Relaxed structures: Im-3m Li(111) on P63/mmc Tb(0001)

7 cells of Li(111) on 13 of Tb(0001), with [3-1-2] along [7-5-20]; the film is strained by +0.9% and +0.9% in the plane and −0.3% along its normal. The learned potential PET-MAD placed the film on the substrate, for up to three pairs of terminations. DFT then relaxed up to 6 Å on each side of the interface, with the rest of the substrate held and the rest of the film rigid, and the same atoms of each slab alone.

The interface (Li84Tb65), relaxed in r2SCAN+rVV10:
149
Lattice="-3.6361 12.5959 0 -9.0903 -9.4469 0 0 0 38.4" pbc="T T F"
Tb -9.09 -5.261 7.087
Tb -5.454 -5.261 7.087
Tb -10.909 -2.112 7.087
Tb -7.272 -2.112 7.087
Tb -3.636 -2.112 7.087
Tb -9.09 1.037 7.087
Tb -5.454 1.037 7.087
Tb -1.818 1.037 7.087
Tb -10.908 4.186 7.087
Tb -7.272 4.186 7.087
Tb -3.636 4.186 7.087
Tb -5.454 7.335 7.087
Tb -3.636 10.484 7.087
Tb -9.09 -7.351 9.822
Tb -7.272 -4.202 9.822
Tb -9.09 -1.053 9.822
Tb -5.454 -1.053 9.822
Tb -1.818 -1.053 9.822
Tb -10.908 2.096 9.822
Tb -7.272 2.096 9.822
Tb -3.636 2.096 9.822
Tb -9.09 5.245 9.822
Tb -5.454 5.245 9.822
Tb -1.818 5.245 9.822
Tb -7.272 8.394 9.822
Tb -3.636 8.394 9.822
Tb -9.09 -5.248 12.681
Tb -5.454 -5.248 12.681
Tb -10.908 -2.099 12.681
Tb -7.272 -2.099 12.681
Tb -3.636 -2.099 12.681
Tb -9.09 1.05 12.681
Tb -5.454 1.05 12.681
Tb -1.818 1.05 12.681
Tb -10.908 4.199 12.681
Tb -7.272 4.199 12.681
Tb -3.636 4.199 12.681
Tb -5.454 7.348 12.681
Tb -3.636 10.497 12.681
Tb -1.83 -1.039 15.339
Tb -9.052 -7.334 15.448
Tb -7.252 -4.179 15.492
Tb -9.108 -1.039 15.493
Tb -5.481 -1.003 15.472
Tb -10.885 2.115 15.467
Tb -3.666 2.126 15.502
Tb -1.824 5.238 15.497
Tb -7.277 8.382 15.494
Tb -3.663 8.368 15.46
Tb -7.273 2.112 15.608
Tb -9.08 5.247 15.587
Tb -5.463 5.258 15.629
Tb -3.613 -2.035 18.046
Tb -1.757 1.006 18.04
Tb -3.7 10.505 18.013
Tb -9.063 -5.279 18.191
Tb -10.954 -2.09 18.212
Tb -7.266 -2.082 18.219
Tb -5.47 -5.178 18.323
Tb -9.196 0.974 18.314
Tb -10.99 4.116 18.349
Tb -5.35 1.011 18.43
Tb -3.526 4.172 18.387
Tb -5.471 7.487 18.434
Tb -7.299 4.179 18.571
Li -9.204 -3.244 20.78
Li -4.525 -2.888 20.791
Li -1.941 -1.163 20.802
Li -11.836 0.647 20.79
Li -2.35 1.89 20.812
Li -7.4 1.473 20.868
Li -9.674 5.507 20.867
Li -5.101 5.46 20.854
Li -8.865 -6.272 21.223
Li -6.892 -1.369 21.313
Li -9.882 2.665 21.256
Li -7.413 7.027 21.315
Li -2.896 7.286 21.277
Li -4.937 2.769 21.367
Li -8.863 -9.03 21.871
Li -4.441 -0.034 21.938
Li -5.283 8.771 21.947
Li -6.694 -4.407 22.032
Li -9.498 -0.415 22.045
Li -2.41 4.537 22.05
Li -7.437 4.134 22.307
Li -4.29 -2.874 23.541
Li -12.049 0.865 23.544
Li -6.979 1.165 23.549
Li -10.222 5.209 23.532
Li -5.066 5.914 23.534
Li -9.245 -3.204 23.554
Li -2.245 1.689 23.551
Li -1.974 -1.164 24.048
Li -9.068 -6.058 24.211
Li -6.852 -1.66 24.24
Li -9.627 2.394 24.191
Li -4.792 3.018 24.243
Li -7.803 6.861 24.208
Li -2.716 7.483 24.228
Li -8.733 -8.974 25.189
Li -6.685 -4.476 25.236
Li -9.45 -0.403 25.239
Li -4.523 0.056 25.204
Li -2.494 4.619 25.246
Li -5.371 8.616 25.199
Li -7.41 4.091 25.324
Li -9.241 -3.245 26.414
Li -4.306 -2.795 26.414
Li -7.163 1.254 26.414
Li -2.228 1.704 26.414
Li -10.02 5.302 26.414
Li -5.085 5.752 26.414
Li -3.007 10.251 26.414
Li -8.981 -6.088 27.284
Li -6.903 -1.59 27.284
Li -1.969 -1.14 27.284
Li -9.76 2.459 27.284
Li -4.826 2.909 27.284
Li -7.683 6.958 27.284
Li -2.748 7.407 27.284
Li -8.724 -8.934 28.41
Li -6.646 -4.436 28.41
Li -9.504 -0.387 28.41
Li -4.569 0.063 28.41
Li -7.426 4.112 28.41
Li -2.491 4.561 28.41
Li -5.348 8.61 28.41
Li -9.244 -3.237 29.444
Li -4.31 -2.787 29.444
Li -7.167 1.261 29.444
Li -2.232 1.711 29.444
Li -10.024 5.31 29.444
Li -5.089 5.76 29.444
Li -3.011 10.258 29.444
Li -8.99 -6.081 30.096
Li -6.912 -1.583 30.096
Li -1.977 -1.133 30.096
Li -9.769 2.466 30.096
Li -4.834 2.916 30.096
Li -7.691 6.964 30.096
Li -2.756 7.414 30.096
Li -8.731 -8.93 31.411
Li -6.653 -4.432 31.411
Li -9.51 -0.383 31.411
Li -4.575 0.067 31.411
Li -7.432 4.115 31.411
Li -2.498 4.565 31.411
Li -5.354 8.614 31.411

The strained slab of Im-3m Li(111) alone (Li84), relaxed in r2SCAN+rVV10:
84
Lattice="-3.6361 12.5959 0 -9.0903 -9.4469 0 0 0 25.6" pbc="T T F"
Li -9.238 -3.236 7.282
Li -4.357 -2.808 7.289
Li -7.123 1.243 7.282
Li -2.268 1.784 7.295
Li -9.996 5.334 7.287
Li -5.081 5.752 7.281
Li -2.981 10.189 7.297
Li -1.975 -1.13 8.496
Li -9.742 2.453 8.527
Li -8.963 -6.085 8.555
Li -6.917 -1.584 8.574
Li -4.843 2.927 8.583
Li -7.662 6.956 8.566
Li -2.747 7.365 8.575
Li -8.71 -8.952 9.207
Li -6.627 -4.439 9.226
Li -9.511 -0.399 9.226
Li -4.561 0.066 9.221
Li -7.43 4.111 9.234
Li -2.479 4.535 9.238
Li -5.336 8.614 9.217
Li -9.236 -3.25 10.311
Li -4.298 -2.788 10.299
Li -7.172 1.255 10.303
Li -2.218 1.691 10.299
Li -10.019 5.303 10.302
Li -5.082 5.748 10.308
Li -3.01 10.249 10.294
Li -1.961 -1.155 11.347
Li -8.983 -6.106 11.373
Li -6.896 -1.599 11.38
Li -9.771 2.444 11.362
Li -4.815 2.887 11.384
Li -7.686 6.952 11.377
Li -2.746 7.402 11.381
Li -8.722 -8.95 12.266
Li -6.649 -4.452 12.265
Li -9.496 -0.406 12.266
Li -4.561 0.042 12.267
Li -7.422 4.092 12.255
Li -2.486 4.55 12.267
Li -5.347 8.592 12.265
Li -9.241 -3.257 13.322
Li -4.306 -2.807 13.322
Li -7.163 1.242 13.322
Li -2.228 1.692 13.322
Li -10.02 5.291 13.322
Li -5.085 5.741 13.322
Li -3.007 10.239 13.322
Li -8.981 -6.1 14.192
Li -6.903 -1.601 14.192
Li -1.968 -1.152 14.192
Li -9.76 2.447 14.192
Li -4.825 2.897 14.192
Li -7.682 6.946 14.192
Li -2.748 7.396 14.192
Li -8.724 -8.946 15.319
Li -6.646 -4.447 15.319
Li -9.503 -0.399 15.319
Li -4.568 0.051 15.319
Li -7.425 4.1 15.319
Li -2.491 4.55 15.319
Li -5.348 8.598 15.319
Li -9.244 -3.249 16.352
Li -4.309 -2.799 16.352
Li -7.166 1.249 16.352
Li -2.232 1.699 16.352
Li -10.023 5.298 16.352
Li -5.089 5.748 16.352
Li -3.011 10.247 16.352
Li -8.989 -6.093 17.004
Li -6.912 -1.595 17.004
Li -1.977 -1.145 17.004
Li -9.768 2.454 17.004
Li -4.834 2.904 17.004
Li -7.691 6.953 17.004
Li -2.756 7.402 17.004
Li -8.73 -8.942 18.319
Li -6.653 -4.444 18.319
Li -9.51 -0.395 18.319
Li -4.575 0.055 18.319
Li -7.432 4.104 18.319
Li -2.497 4.553 18.319
Li -5.354 8.602 18.319
